Relaxed point defects in CuCdAlS3 (Cm)

Each is one defect in a periodic cell, named by the atoms that it adds and removes. Nearby atoms may have rearranged, and its site needn't be the most stable one. Unless it was free, the lattice is the bulk crystal's, which may come from another functional.

As in place of one S atom (Al8AsCd8Cu8S23, charge +1), relaxed in r2SCAN:
48
Lattice="2.3575 7.668 -5.0035 2.3575 -7.668 -5.0035 -10.4536 0 -4.975" pbc="T T T"
Cu -5.765 0.004 -14.908
S -2.983 -1.911 -11.923
S -2.981 1.917 -11.924
Al -5.21 -1.917 -11.774
Al -5.209 1.925 -11.774
S -5.868 -3.844 -10.657
S -5.866 3.852 -10.657
S -5.867 0.004 -10.649
Cu -1.726 -1.939 -9.986
Cu -1.726 1.94 -9.983
S -2.139 -3.867 -8.855
S -2.15 -0.001 -8.856
S -8.531 -5.74 -8.775
S -8.511 -1.941 -8.845
S -8.502 1.946 -8.846
S -2.141 3.864 -8.847
S -8.529 5.744 -8.776
Cd -4.609 -3.841 -8.405
Cd 1.784 -1.936 -8.438
Cd -4.615 0.003 -8.397
Cd 1.781 1.927 -8.442
Cd -4.611 3.849 -8.405
S 1.085 -3.896 -6.975
S 1.078 -0.004 -6.961
S 1.082 3.882 -6.973
Al -1.163 -3.874 -6.856
S -5.33 -1.92 -6.931
Al -1.165 -0.007 -6.866
S -5.331 1.927 -6.932
Al -7.567 -1.917 -6.824
Al -7.566 1.923 -6.821
Al -1.166 3.855 -6.847
S -1.865 -5.737 -5.671
S -1.811 -1.94 -5.742
S -8.215 0.003 -5.681
S -1.81 1.919 -5.731
S -1.863 5.722 -5.665
Cu 2.308 -3.848 -5.04
Cu -4.031 -1.9 -5.004
Cu 2.328 0 -4.996
Cu -4.037 1.894 -5.009
Cu 2.308 3.855 -5.04
S -4.545 0 -3.846
Cd -0.549 -1.842 -3.51
Cd -0.534 1.829 -3.505
Cd -7.005 0.004 -3.421
As -1.232 -0.002 -1.864
Al -3.594 -0.009 -1.829

As in place of one S atom (Al16AsCd16Cu16S47, charge -1), relaxed in r2SCAN:
96
Lattice="4.715 7.668 -10.007 -4.715 7.668 10.007 10.4536 7.668 4.975" pbc="T T T"
Al 5.231 9.584 -6.864
S 7.445 9.58 -6.942
S 4.57 7.668 -5.711
S 4.575 11.499 -5.718
S 11.003 13.425 -5.717
S 8.342 11.497 -3.874
S 1.907 5.751 -3.839
S 1.906 9.585 -3.839
Cd 5.857 7.67 -3.466
Cd 5.862 11.478 -3.481
Cd 12.257 13.416 -3.458
S 5.128 5.758 -1.976
S 5.129 9.58 -1.974
S 11.553 11.493 -1.98
S 5.115 13.377 -2.011
S 11.531 15.336 -1.979
Al 2.891 5.746 -1.852
Al 2.891 9.59 -1.852
Al 9.32 11.493 -1.883
Al 2.882 13.437 -1.862
Al 9.29 15.336 -1.867
S 2.25 3.827 -0.703
S 2.275 7.668 -0.692
S 8.656 9.576 -0.729
S 2.251 11.51 -0.703
S 8.678 13.388 -0.744
S 2.222 15.337 -0.722
Cu 6.432 13.315 -0.083
Cu 0.006 3.835 -0.011
Cu 6.418 5.779 -0.042
Cu 0.05 7.671 0.029
Cu 6.419 9.561 -0.04
Cu 0.007 11.504 -0.012
Cu 12.803 11.509 -0.025
Cu 12.795 15.337 -0.023
Cu 12.803 19.164 -0.024
As 6.048 15.339 0.984
S -0.44 1.916 1.139
S 5.972 7.669 1.137
S 5.973 11.446 1.136
S -0.439 13.423 1.139
S -0.407 5.75 1.159
S -0.407 9.59 1.159
Cd 9.893 9.591 1.548
Cd 3.505 3.784 1.575
Cd 3.503 7.668 1.582
Cd 3.507 11.552 1.575
Cd 9.861 13.457 1.556
Cd 3.619 15.336 1.586
Cd 9.86 17.216 1.555
S 2.77 5.738 3.042
S 9.161 7.668 3.019
S 2.771 9.597 3.042
S 9.172 11.507 3.024
S 9.172 19.165 3.024
Al 6.93 7.668 3.135
Al 6.932 11.508 3.137
Al 0.516 13.42 3.143
S 2.729 13.424 3.065
Al 6.942 15.336 3.119
S 9.215 15.336 3.101
Al 6.932 19.164 3.136
Al 0.537 5.749 3.162
Al 0.538 9.587 3.161
S -0.113 7.668 4.307
S 6.288 9.579 4.29
S -0.14 11.506 4.288
S 6.307 13.394 4.315
S 6.307 17.278 4.315
Cu 4.049 5.753 4.987
Cu -2.355 7.669 5.002
Cu 4.049 9.586 4.987
Cu 4.061 13.423 4.971
Cu 4.061 17.251 4.972
S -2.805 5.748 6.145
S 3.61 7.669 6.142
S -2.805 9.589 6.145
S 3.628 11.509 6.134
S 3.62 15.336 6.133
Cd 7.542 9.587 6.549
Cd 1.147 11.528 6.525
Cd 7.565 13.418 6.54
Cd 7.565 17.254 6.539
Cd 1.135 7.669 6.597
S 0.399 9.629 7.995
S 6.838 11.511 8.027
S 6.831 15.336 8.025
Al -1.834 9.568 8.145
Al 4.606 11.511 8.124
Al 4.595 15.335 8.124
S 3.963 9.616 9.262
S 3.94 13.427 9.278
Cu 1.712 9.695 9.922
S 1.257 11.562 11.143
Cd 5.178 13.413 11.555
Cu 5.738 15.338 14.965

As in place of one S atom (Al16AsCd16Cu16S47, atomic moments summing to 0.7 μB), relaxed in r2SCAN:
96
Lattice="4.715 7.668 -10.007 -4.715 7.668 10.007 10.4536 7.668 4.975" pbc="T T T"
Al 5.22 9.582 -6.862
S 7.443 9.58 -6.941
S 4.572 7.669 -5.704
S 4.575 11.502 -5.72
S 10.995 13.418 -5.735
S 1.914 5.752 -3.85
S 1.915 9.584 -3.85
S 8.335 11.502 -3.875
Cd 5.857 11.462 -3.49
Cd 12.254 13.415 -3.47
Cd 5.844 7.668 -3.449
S 5.121 5.747 -1.964
S 5.122 9.589 -1.963
S 11.542 11.503 -1.981
S 5.097 13.4 -2.047
S 11.537 15.339 -1.993
Al 2.883 5.746 -1.855
Al 2.884 9.59 -1.856
Al 9.313 11.485 -1.886
Al 2.857 13.437 -1.866
Al 9.305 15.338 -1.89
S 2.238 3.825 -0.71
S 2.262 7.668 -0.7
S 8.639 9.585 -0.723
S 2.238 11.511 -0.711
S 8.69 13.405 -0.742
S 2.205 15.336 -0.721
S 8.693 17.272 -0.742
Cu 6.423 13.328 -0.16
Cu 0.04 7.673 0.023
Cu 6.398 9.606 -0.014
Cu 12.801 11.506 -0.029
Cu 12.795 15.336 -0.033
As 6.008 15.339 1.001
S -0.443 1.918 1.139
S -0.42 5.751 1.15
S 5.966 7.67 1.129
S 5.952 11.53 1.146
S -0.443 13.42 1.141
S -0.421 9.591 1.151
Cd 9.887 9.588 1.547
Cd 3.458 3.795 1.569
Cd 3.491 7.668 1.568
Cd 3.458 11.542 1.569
Cd 9.889 13.45 1.562
Cd 3.546 15.337 1.586
Cd 9.889 17.229 1.563
S 2.767 5.743 3.037
S 9.156 7.671 3.023
S 2.768 9.594 3.037
S 9.169 11.511 3.022
S 9.168 19.168 3.022
Al 0.53 5.749 3.149
Al 6.927 7.67 3.127
Al 0.531 9.588 3.149
Al 0.506 13.423 3.147
S 2.728 13.426 3.066
S 9.211 15.339 3.088
Al 6.937 11.524 3.151
Al 6.956 15.339 3.16
Al 6.937 19.152 3.152
S -0.128 7.668 4.288
S 6.281 9.59 4.271
S -0.14 11.502 4.289
S 6.295 13.411 4.32
S 6.295 17.266 4.322
Cu 4.047 5.75 4.979
Cu 10.439 7.669 4.964
Cu 4.048 9.592 4.978
Cu 10.452 11.503 4.964
Cu 4.049 13.425 4.979
Cu 4.047 17.251 4.98
Cu 10.453 19.173 4.963
S -2.814 5.748 6.139
S 3.619 7.671 6.125
S -2.813 9.588 6.14
S 3.62 11.507 6.132
S 3.604 15.338 6.138
Cd 1.145 7.668 6.535
Cd 7.539 9.595 6.536
Cd 1.142 11.541 6.519
Cd 7.56 13.428 6.559
Cd 7.559 17.251 6.561
S 0.382 9.604 7.962
S 6.828 11.507 8.025
S 6.809 15.338 8.035
Al -1.858 9.566 8.142
Al 4.599 11.524 8.12
Al 4.573 15.337 8.131
S 3.922 13.422 9.284
Cu 1.712 9.683 9.845
Cu 8.086 11.498 9.977
Cu 1.68 13.403 9.993
Cu 8.09 15.336 9.975
S 1.237 11.477 11.153
Cd 5.171 13.422 11.553
